Relaxed surfaces of GaMoO3 (C2/c)

Miller indices refer to the conventional cell with roughly a = 11.0 Å, b = 9.3 Å, c = 5.8 Å, beta = 113.5°. A slab's termination, or an adsorbate's site, needn't be the most stable one. Unless it was free, the lattice is the bulk crystal's, which may come from another functional.

A (100) slab (24 Ga, 24 Mo and 72 O atoms), relaxed in r2SCAN+U:
120
Lattice="9.061 0 0 0.1334 11.4598 0 0 0 28.6667" pbc="T T F"
Ga 5.279 1.281 7.074
Ga 5.345 7.01 7.074
O 5.226 5.138 7.591
O 5.293 10.868 7.591
O 3.864 2.25 7.833
Ga 3.844 4.07 7.774
O 3.93 7.98 7.833
Ga 3.911 9.8 7.774
O 6.707 1.438 8.299
O 2.182 4.285 8.314
O 8.199 4.283 8.349
O 6.773 7.168 8.299
O 2.249 10.015 8.314
O 8.266 10.013 8.349
O 0.55 1.532 8.472
O 0.616 7.262 8.472
Mo 8.06 2.451 9.261
Mo 6.642 5.282 9.264
Mo 8.127 8.181 9.261
Mo 6.709 11.012 9.264
Mo 2.213 2.402 9.366
Mo 0.687 5.319 9.358
Mo 2.279 8.132 9.366
Mo 0.754 11.049 9.358
O 6.766 3.47 10.417
O 6.833 9.2 10.417
O 8.054 0.537 10.467
O 2.087 0.618 10.46
O 0.616 3.356 10.454
O 2.153 6.348 10.46
O 8.121 6.267 10.467
O 0.683 9.086 10.454
O 4.964 5.389 10.682
O 5.031 11.119 10.682
O 3.892 2.557 10.759
O 3.959 8.287 10.759
Ga 3.657 0.806 11.353
Ga 5.189 3.675 11.352
Ga 3.724 6.536 11.353
Ga 5.255 9.405 11.352
Ga 8.133 0.497 12.31
Ga 0.575 3.342 12.311
Ga 8.2 6.227 12.31
Ga 0.642 9.072 12.311
O 0.412 1.576 12.882
O 8.312 4.452 12.869
O 0.479 7.306 12.882
O 8.378 10.182 12.869
O 6.572 0.738 13.227
O 3.595 0.769 13.216
O 2.133 3.555 13.244
O 5.199 3.657 13.206
O 3.662 6.499 13.216
O 6.639 6.468 13.227
O 2.2 9.284 13.244
O 5.265 9.387 13.206
Mo 1.977 1.734 14.326
Mo 5.199 1.784 14.341
Mo 3.546 4.613 14.325
Mo 6.768 4.663 14.341
Mo 2.043 7.464 14.326
Mo 5.266 7.514 14.341
Mo 3.612 10.343 14.325
Mo 6.835 10.393 14.341
O 6.612 2.843 15.422
O 2.173 5.66 15.44
O 6.678 8.573 15.422
O 2.239 11.39 15.44
O 3.546 2.741 15.461
O 5.149 5.628 15.45
O 3.613 8.471 15.461
O 5.216 11.358 15.45
O 0.433 1.945 15.797
O 8.333 4.821 15.785
O 0.5 7.675 15.797
O 8.4 10.551 15.785
Ga 0.545 0.171 16.356
Ga 8.17 3.055 16.356
Ga 0.612 5.9 16.356
Ga 8.237 8.785 16.356
Ga 3.556 2.723 17.315
Ga 5.088 5.591 17.314
Ga 3.623 8.453 17.315
Ga 5.155 11.321 17.314
O 4.852 3.841 17.908
O 4.919 9.571 17.908
O 3.781 1.008 17.985
O 3.847 6.738 17.985
O 6.592 0.049 18.206
O 0.624 0.131 18.2
O 8.129 3.041 18.213
O 6.658 5.779 18.206
O 0.691 5.861 18.2
O 8.196 8.771 18.213
O 1.979 2.927 18.25
O 2.046 8.657 18.25
Mo 8.057 1.078 19.309
Mo 6.532 3.996 19.301
Mo 8.124 6.808 19.309
Mo 6.599 9.726 19.301
Mo 2.103 1.115 19.403
Mo 0.685 3.946 19.406
Mo 2.169 6.845 19.403
Mo 0.751 9.676 19.406
O 8.195 4.866 20.194
O 8.262 10.596 20.194
O 0.546 2.114 20.318
O 0.612 7.844 20.318
O 6.563 2.113 20.353
O 2.038 4.96 20.368
O 6.629 7.843 20.353
O 2.105 10.69 20.368
O 4.881 4.148 20.833
O 4.948 9.878 20.833
Ga 4.901 2.327 20.893
Ga 4.968 8.057 20.893
O 3.519 1.259 21.076
O 3.586 6.989 21.076
Ga 3.466 5.117 21.592
Ga 3.533 10.847 21.592

A (22-1) slab (32 Ga, 32 Mo and 96 O atoms), relaxed in r2SCAN+U:
160
Lattice="12.2195 0 0 5.5242 13.0782 0 0 0 27.2238" pbc="T T F"
O 5.281 0.224 7.416
O 8.043 6.763 7.416
Ga 10.889 3.664 7.808
Ga 13.651 10.203 7.808
O 7.063 2.865 7.851
O 9.825 9.404 7.851
Mo 3.764 0.888 8.235
O 4.032 2.899 8.235
Mo 6.527 7.427 8.235
O 6.794 9.438 8.235
O 1.792 1.544 8.385
O 5.38 5.633 8.436
O 4.554 8.083 8.385
O 8.142 12.172 8.436
O 14.496 5.765 8.453
O 17.258 12.304 8.453
Mo 2.036 3.628 8.635
Ga 5.633 3.789 8.582
Mo 4.798 10.167 8.635
Ga 8.395 10.328 8.582
O 9.989 1.99 8.748
O 12.751 8.529 8.748
Ga 9.104 6.24 8.875
Ga 11.866 12.779 8.875
O 9.344 4.457 8.973
Mo 12.625 6.488 9.027
O 12.107 10.996 8.973
Mo 15.387 13.027 9.027
Ga 3.829 6.504 9.052
Ga 6.591 13.043 9.052
O 12.311 4.358 9.205
O 15.073 10.897 9.205
Mo 8.262 2.765 9.301
Mo 11.024 9.304 9.301
O 7.834 0.582 9.563
O 10.596 7.121 9.563
O 4.92 0.467 9.859
O 7.682 7.007 9.859
O 6.402 3.436 10.213
O 9.164 9.975 10.213
O 2.351 3.753 10.603
O 5.113 10.292 10.603
O 1.013 0.03 10.887
O 3.775 6.569 10.887
O 12.966 6.426 11.103
O 15.728 12.965 11.103
Mo 12.62 4.26 11.276
Mo 15.383 10.799 11.276
O 8.509 2.673 11.5
O 11.271 9.212 11.5
Ga 4.696 0.478 11.665
Mo 8.199 0.502 11.747
O 11.511 2.474 11.657
Ga 7.458 7.017 11.665
Mo 10.961 7.041 11.747
O 14.273 9.013 11.657
Ga 11.757 0.688 11.806
O 10.697 5.006 11.772
Ga 14.519 7.227 11.806
O 13.459 11.545 11.772
Ga 3.013 3.193 12.211
Mo 6.561 3.397 12.208
Ga 5.775 9.733 12.211
Mo 9.323 9.936 12.208
O 3.204 1.396 12.279
Ga 10.03 3.398 12.307
O 6.812 5.442 12.292
O 5.966 7.935 12.279
Ga 12.792 9.937 12.307
O 9.575 11.981 12.292
O 6.24 1.212 12.368
O 9.002 7.751 12.368
Mo 4.856 6.149 12.707
Mo 7.618 12.688 12.707
O 4.559 4.004 12.825
O 7.321 10.543 12.825
O 13.779 3.895 13.11
O 16.541 10.434 13.11
O 0.156 0.112 13.421
O 2.918 6.651 13.421
O 8.529 0.599 13.802
O 11.291 7.138 13.802
O 9.887 3.354 14.114
O 12.649 9.893 14.114
O 6.888 3.245 14.399
O 9.65 9.784 14.399
Mo 6.591 1.1 14.517
Mo 9.353 7.639 14.517
O 4.634 1.807 14.932
Ga 13.636 3.852 14.917
O 8.243 5.854 14.945
O 5.207 6.037 14.856
O 7.396 8.346 14.932
Ga 16.399 10.391 14.917
O 11.005 12.393 14.945
O 7.969 12.576 14.856
Mo 4.886 3.853 15.016
Ga 8.434 4.056 15.013
Mo 7.648 10.392 15.016
Ga 11.196 10.595 15.013
Ga 9.148 0.023 15.417
Ga 11.91 6.562 15.418
Mo 0.486 0.209 15.477
O 12.969 2.244 15.452
Mo 3.248 6.748 15.477
O 15.731 8.783 15.452
Ga 3.988 0.233 15.558
O 12.155 4.776 15.566
Ga 6.751 6.772 15.558
O 14.917 11.315 15.567
O 2.938 4.576 15.724
O 5.7 11.115 15.724
Mo 11.046 2.99 15.948
Mo 13.808 9.529 15.948
O 10.7 0.824 16.12
O 13.462 7.363 16.12
O 7.672 0.681 16.337
O 10.434 7.219 16.337
O 9.096 3.496 16.621
O 11.858 10.035 16.621
O 5.045 3.813 17.011
O 7.807 10.352 17.011
O 3.765 0.243 17.365
O 6.527 6.782 17.365
O 0.851 0.128 17.661
O 3.613 6.667 17.661
Mo 3.185 4.484 17.923
Mo 5.947 11.024 17.923
O 11.355 2.892 18.019
O 14.117 9.431 18.019
Ga 7.618 0.746 18.172
Mo 11.042 0.762 18.197
Ga 10.38 7.285 18.172
Mo 13.804 7.301 18.197
Ga 2.343 1.01 18.349
O 2.102 2.793 18.251
Ga 5.105 7.549 18.348
O 4.864 9.332 18.251
O 13.678 5.26 18.476
O 16.439 11.799 18.476
Ga 5.814 3.461 18.642
Mo 9.411 3.622 18.588
Ga 8.576 10 18.642
Mo 12.173 10.161 18.589
O 9.17 1.485 18.77
O 6.067 1.616 18.787
O 9.655 5.705 18.839
O 11.932 8.024 18.771
O 8.829 8.156 18.787
O 12.417 12.245 18.839
O 7.415 4.35 18.989
Mo 7.682 6.361 18.989
O 10.177 10.889 18.989
Mo 10.444 12.9 18.989
Ga 12.777 3.586 19.415
O 4.384 4.385 19.373
Ga 15.539 10.125 19.415
O 7.146 10.924 19.373
O 3.404 0.486 19.808
O 6.165 7.026 19.808

A (20-1) slab (16 Ga, 16 Mo and 48 O atoms), relaxed in r2SCAN+U:
80
Lattice="7.5527 0 0 -2.2249 7.3292 0 0 0 32.9942" pbc="T T F"
O 0.045 7.087 7.256
O 3.141 2.561 7.412
O 0.342 4.164 7.521
Ga 3.661 7.129 7.882
Mo 2.988 0.945 8.327
Ga 1.804 3.513 8.265
Mo -0.856 5.413 8.375
O 1.545 1.824 9.238
O 4.983 6.691 9.221
O 4.685 1.061 9.289
O 5.742 4.002 9.545
O 2.47 4.709 9.504
O 0.141 6.599 9.82
Ga 5.419 2.398 10.36
Mo 4.281 5.154 10.565
Mo 0.79 0.465 10.665
Ga 1.392 5.584 10.759
O 6.702 1.635 11.484
O 4.178 3.207 11.504
O 2.827 6.382 11.523
O 0.408 4.595 11.927
O 1.839 1.443 12.146
O 5.466 6.245 12.061
Ga 3.303 2.306 12.815
Mo 6.084 0.09 12.952
Mo 0.378 2.719 12.967
Ga -0.812 5.389 13.101
O 6.302 3.778 13.826
O 4.523 1.35 13.852
O 2.206 3.321 13.934
O -0.159 6.581 14.301
O -0.251 1.22 14.414
O 3.291 6.122 14.444
Ga 2.863 4.497 15.151
Mo 5.744 2.468 15.316
Mo 1.651 7.17 15.288
Ga 0.967 0.249 15.434
O 2.409 1.104 16.157
O 4.125 3.625 16.203
O 1.602 5.268 16.283
O 5.082 0.927 16.75
O 5.381 6.613 16.67
O -0.755 3.448 16.796
Ga 0.687 4.303 17.519
Mo 3.463 2.083 17.637
Mo 5.332 4.71 17.665
Ga 6.344 0.055 17.802
O 1.906 3.332 18.539
O 3.692 5.758 18.508
O -0.411 5.299 18.652
O 7.001 1.23 19.019
O 2.906 0.773 19.127
O 4.684 3.202 19.101
Ga 0.241 6.491 19.852
Mo 1.277 1.832 19.986
Mo 3.123 4.461 20
Ga 5.905 2.246 20.138
O -0.184 3.108 20.806
O 1.517 5.636 20.892
O -0.979 7.286 21.026
O 5.029 1.344 21.449
O 4.155 5.499 21.429
O 2.506 2.917 21.469
Ga 5.59 6.296 22.194
Mo 0.865 4.086 22.288
Mo 2.702 6.727 22.388
Ga 3.789 2.154 22.593
O -0.711 5.282 23.133
O 3.465 0.549 23.408
O 4.512 7.171 23.449
O 0.11 2.728 23.715
O 4.522 3.49 23.664
O 1.999 5.19 23.732
Mo 6.219 3.607 24.626
Mo 0.285 6.467 24.577
Ga -0.149 1.038 24.688
Ga 3.321 4.752 25.071
O 1.313 0.387 25.432
O 6.067 1.991 25.541
O -0.616 4.794 25.697

A (110) slab (16 Ga, 16 Mo and 48 O atoms), relaxed in r2SCAN+U:
80
Lattice="7.5527 0 0 2.324 10.1983 0 0 0 27.743" pbc="T T F"
O 4.84 1.319 7.254
O 2.225 6.418 7.255
Mo 1.208 4.903 7.87
Mo 6.146 10.003 7.869
O 7.549 3.02 8.014
O 4.934 8.12 8.014
Ga 6.026 2.024 8.41
Ga 3.411 7.124 8.41
O 2.497 3.561 8.669
O 7.435 8.66 8.669
O 7.132 0.622 9.047
O 4.517 5.722 9.046
Mo 1.272 1.895 9.067
Mo 6.21 6.994 9.067
O 2.836 0.507 9.451
O 7.774 5.606 9.45
Ga 3.926 4.126 9.675
Ga 8.864 9.225 9.676
O 5.189 2.773 9.876
O 2.574 7.872 9.876
O 1.478 1.816 11.134
O 6.417 6.915 11.134
Ga 2.734 0.468 11.285
Ga 7.672 5.568 11.285
O 3.605 4.119 11.486
O 8.543 9.218 11.486
O 7.044 3.993 11.915
O 4.429 9.093 11.916
Mo 5.215 2.871 12.023
Mo 2.6 7.97 12.023
O 4.023 1.091 12.468
Ga 8.112 2.589 12.499
O 8.962 6.19 12.468
Ga 5.498 7.688 12.499
O 6.659 1.595 12.945
O 4.044 6.694 12.944
Mo 3.014 4.94 13.261
Mo 7.952 10.039 13.262
O 1.802 3.154 13.744
O 6.74 8.253 13.744
O 4.582 3.593 13.999
O 9.521 8.692 13.999
Mo 3.37 1.807 14.482
Mo 8.309 6.906 14.481
O 2.34 0.053 14.799
O 7.278 5.152 14.799
Ga 5.825 4.158 15.244
Ga 3.211 9.257 15.244
O 4.975 0.557 15.275
O 2.361 5.656 15.275
Mo 1.17 3.876 15.72
Mo 6.108 8.975 15.72
O 6.893 2.754 15.828
O 4.279 7.853 15.828
O 2.78 2.628 16.257
O 7.718 7.727 16.257
Ga 6.265 1.179 16.458
Ga 3.65 6.279 16.458
O 4.906 4.931 16.609
O 2.292 10.03 16.609
O 1.195 3.974 17.867
O 6.134 9.074 17.867
Ga 2.458 2.621 18.068
Ga 7.396 7.721 18.067
O 6.163 1.14 18.293
O 3.548 6.24 18.292
O 1.867 1.025 18.697
Mo 5.112 4.852 18.676
O 6.805 6.125 18.696
Mo 2.498 9.951 18.676
O 3.887 3.186 19.074
O 8.826 8.285 19.074
Ga 7.911 4.723 19.333
Ga 5.297 9.822 19.333
O 6.388 3.727 19.729
O 3.774 8.826 19.729
Mo 5.176 1.844 19.873
Mo 2.562 6.942 19.874
O 4.159 0.329 20.488
O 1.545 5.428 20.489

A (11-1) slab (24 Ga, 24 Mo and 72 O atoms), relaxed in r2SCAN+U:
120
Lattice="7.5527 0 0 -0.779 14.2339 0 0 0 28.9235" pbc="T T F"
O 4.733 1.744 7.564
O 4.344 8.86 7.564
Mo 4.034 3.69 7.717
Mo 3.644 10.807 7.717
O 4.168 5.899 7.883
O 3.779 13.015 7.883
Ga 3.706 0.328 8.105
Ga 3.317 7.445 8.105
O 2.251 3.839 8.282
O 1.861 10.956 8.282
O 5.86 4.028 8.541
O 5.47 11.145 8.542
O 2.31 0.906 8.925
Mo 6.359 2.014 8.94
O 1.92 8.023 8.925
Mo 5.969 9.131 8.94
O 7.065 0.036 9.016
O 6.675 7.153 9.016
Ga 5.559 5.743 9.157
Ga 5.17 12.86 9.157
Ga 1.651 3.72 9.992
Ga 1.262 10.837 9.992
O 0.403 2.39 10.335
O 0.014 9.506 10.335
Mo 1.086 0.284 10.398
Mo 0.696 7.401 10.398
O 5.309 1.835 10.637
O 1.292 5.424 10.572
O 4.919 8.952 10.637
O 0.903 12.541 10.573
O 4.77 5.754 10.809
O 4.381 12.871 10.809
O 2.933 3.52 11.352
O 2.544 10.637 11.352
Ga 3.822 1.986 11.722
Ga 3.432 9.103 11.722
O 2.662 0.558 11.924
Mo 2.915 5.591 11.922
O 2.272 7.675 11.924
Mo 2.526 12.708 11.922
O 7.403 0.104 12.246
Mo 6.771 2.191 12.154
O 7.013 7.221 12.246
Mo 6.381 9.308 12.154
Ga 5.821 5.805 12.349
Ga 5.432 12.922 12.349
O 6.743 4.27 12.65
O 6.353 11.387 12.65
O 4.925 1.991 13.227
O 4.536 9.108 13.227
O 4.364 5.968 13.427
O 3.975 13.085 13.427
O 0.853 2.402 13.482
O 0.463 9.519 13.482
Mo 1.421 0.435 13.735
O 1.709 5.452 13.749
Mo 1.032 7.552 13.735
O 1.319 12.569 13.749
Ga 0.458 4.105 14
Ga 0.069 11.222 14
Ga 4.282 2.072 14.923
Ga 3.892 9.189 14.923
O 3.031 0.725 15.175
Mo 3.319 5.742 15.189
O 2.642 7.842 15.175
Mo 2.929 12.859 15.189
O 3.888 3.775 15.442
O 3.498 10.892 15.442
O 0.376 0.209 15.496
O -0.014 7.326 15.496
O -0.185 4.186 15.697
O -0.575 11.303 15.697
O 5.55 1.907 16.273
O 5.161 9.024 16.273
Ga 6.471 0.372 16.574
Ga 6.082 7.489 16.574
O 4.89 6.073 16.677
O 4.501 13.19 16.677
Mo 5.522 3.986 16.769
Mo 5.133 11.103 16.769
Mo 1.825 0.586 17.001
O 2.078 5.619 17
Mo 1.435 7.703 17.001
O 1.689 12.736 17
Ga 0.919 4.191 17.201
Ga 0.529 11.308 17.201
O 1.807 2.657 17.571
O 1.417 9.774 17.571
O 7.522 0.423 18.114
O 7.133 7.54 18.114
O 6.984 4.342 18.287
O 6.595 11.459 18.287
O 3.448 0.753 18.351
O 3.058 7.87 18.351
Mo 3.654 5.894 18.526
Mo 3.265 13.01 18.526
O 4.337 3.788 18.588
O 3.947 10.905 18.588
Ga 3.089 2.457 18.931
Ga 2.699 9.574 18.931
Ga 6.734 0.434 19.767
Ga 6.344 7.551 19.767
O 5.228 6.141 19.907
O 4.838 13.258 19.907
Mo 5.934 4.163 19.983
O 2.43 5.271 19.998
Mo 5.545 11.28 19.983
O 2.041 12.388 19.998
O 6.433 2.149 20.382
O 6.044 9.266 20.382
O 2.489 2.338 20.642
O 2.1 9.455 20.642
Ga 1.034 5.849 20.819
Ga 0.644 12.966 20.819
O 0.572 0.279 21.041
O 0.182 7.396 21.041
Mo 0.706 2.487 21.206
Mo 0.317 9.604 21.206
O 0.007 4.434 21.36
O -0.383 11.55 21.36

A (310) slab (32 Ga, 32 Mo and 96 O atoms), relaxed in r2SCAN+U:
160
Lattice="11.4606 0 0 3.3403 14.4384 0 0 0 26.6788" pbc="T T F"
O 2.794 5.969 7.687
O 8.524 5.969 7.687
O 6.955 13.687 7.822
O 12.685 13.688 7.822
O 5.625 7.638 8.005
O 11.355 7.638 8.005
O 0.492 1.08 8.109
O 6.222 1.08 8.109
Mo 3.527 4.188 8.407
Mo 9.257 4.188 8.407
O 2.683 9.225 8.4
O 8.413 9.225 8.4
Ga 2.578 11.012 8.379
Ga 8.308 11.012 8.379
Ga 4.536 0.629 8.541
Ga 10.266 0.629 8.542
O 3.422 2.159 8.465
O 9.152 2.159 8.465
Mo 6.646 5.911 8.481
Mo 12.377 5.911 8.481
O 6.478 11.01 8.501
O 12.208 11.01 8.501
Ga 5.67 12.681 8.595
Ga 11.4 12.681 8.595
O 1.528 3.913 8.662
O 7.258 3.914 8.661
O 3.762 12.267 8.767
O 9.492 12.267 8.767
Mo 3.733 7.465 8.888
Mo 9.463 7.465 8.888
Ga 1.625 2.055 9.053
Ga 7.355 2.055 9.053
Mo 6.485 8.983 9.357
Mo 12.215 8.983 9.357
O 4.689 5.521 9.475
O 10.419 5.521 9.475
O 1.698 7.14 9.988
O 7.428 7.14 9.988
O 5.403 13.47 10.207
O 11.134 13.469 10.207
O 4.718 8.49 10.386
O 10.448 8.49 10.386
O 4.793 0.429 10.461
O 10.524 0.429 10.461
O 1.862 1.856 10.932
O 7.592 1.856 10.931
Mo 3.528 13.066 10.897
Mo 9.259 13.066 10.897
Ga 4.567 5.098 11.303
Ga 10.298 5.098 11.302
O 6.629 10.047 11.302
O 12.359 10.047 11.301
O 4.689 3.29 11.479
O 10.42 3.29 11.479
Mo 3.02 0.078 11.61
Mo 8.751 0.078 11.61
O 3.706 11.053 11.62
O 9.437 11.053 11.62
O 2.731 5.034 11.65
O 8.462 5.034 11.65
Ga 1.67 6.515 11.737
Ga 7.401 6.515 11.737
Ga 4.872 9.663 11.76
Ga 10.602 9.663 11.76
Mo 5.746 1.597 12.044
Mo 11.476 1.598 12.044
O 7.505 12.854 12.105
O 13.236 12.854 12.105
O 5.648 6.149 12.287
O 11.378 6.149 12.287
Ga 7.712 11.058 12.344
Ga 13.443 11.058 12.344
Mo 2.848 3.046 12.501
Mo 8.578 3.046 12.501
O 4.387 14.181 12.574
O 10.117 14.181 12.574
O 3.913 1.283 13.199
O 9.643 1.283 13.199
O 1.937 7.614 13.151
O 7.667 7.614 13.151
O 1.049 2.615 13.528
O 6.779 2.615 13.528
O 4.803 8.946 13.48
O 10.533 8.946 13.48
O 7.669 10.487 14.105
O 13.4 10.487 14.105
Mo 5.868 7.183 14.178
Mo 11.598 7.183 14.178
Ga 4.344 13.609 14.334
Ga 10.074 13.609 14.334
O 3.068 4.08 14.392
O 8.798 4.08 14.391
Mo 2.97 8.631 14.635
Mo 8.7 8.631 14.635
O 4.551 11.814 14.574
O 10.281 11.814 14.574
Ga 3.844 0.566 14.919
Ga 9.574 0.566 14.919
Ga 1.315 3.714 14.942
Ga 7.045 3.714 14.942
O 5.985 5.195 15.028
O 11.715 5.195 15.028
Mo 5.696 10.151 15.069
Mo 11.426 10.151 15.069
O 8.35 13.614 15.058
O 14.08 13.614 15.058
O 4.027 6.939 15.199
O 9.757 6.939 15.199
O 2.087 0.182 15.377
O 7.818 0.182 15.377
Ga 4.149 5.131 15.376
Ga 9.879 5.131 15.376
O 6.854 8.373 15.747
O 12.584 8.373 15.747
Mo 2.798 11.601 15.782
Mo 8.528 11.601 15.782
O 3.923 9.8 16.218
O 9.653 9.8 16.218
O 3.998 1.739 16.292
O 9.729 1.739 16.292
O 6.653 11.198 16.472
O 12.383 11.197 16.472
O 1.288 3.089 16.691
O 7.018 3.089 16.691
O 4.027 4.707 17.203
O 9.758 4.707 17.203
Mo 2.231 1.246 17.322
Mo 7.961 1.246 17.322
Ga 7.091 8.174 17.625
Ga 12.821 8.174 17.625
Mo 4.983 2.764 17.791
Mo 10.713 2.764 17.791
O 8.295 12.4 17.912
O 14.025 12.4 17.912
O 7.188 6.315 18.017
O 12.918 6.315 18.017
Ga 4.18 9.6 18.137
Ga 9.91 9.6 18.137
Ga 6.386 11.987 18.083
Ga 12.117 11.986 18.083
Mo 2.07 4.318 18.198
Mo 7.8 4.317 18.198
O 5.294 8.069 18.214
O 11.024 8.07 18.214
O 5.578 13.657 18.178
O 11.309 13.657 18.178
O 0.303 1.003 18.279
O 6.033 1.003 18.279
Mo 5.189 6.04 18.272
Mo 10.919 6.04 18.271
Ga 3.748 13.655 18.299
Ga 9.478 13.655 18.299
O 2.494 9.149 18.57
O 8.224 9.149 18.57
O 3.091 2.59 18.674
O 8.821 2.59 18.674
O 5.101 10.98 18.857
O 10.831 10.98 18.857
O 5.922 4.26 18.992
O 11.652 4.26 18.991
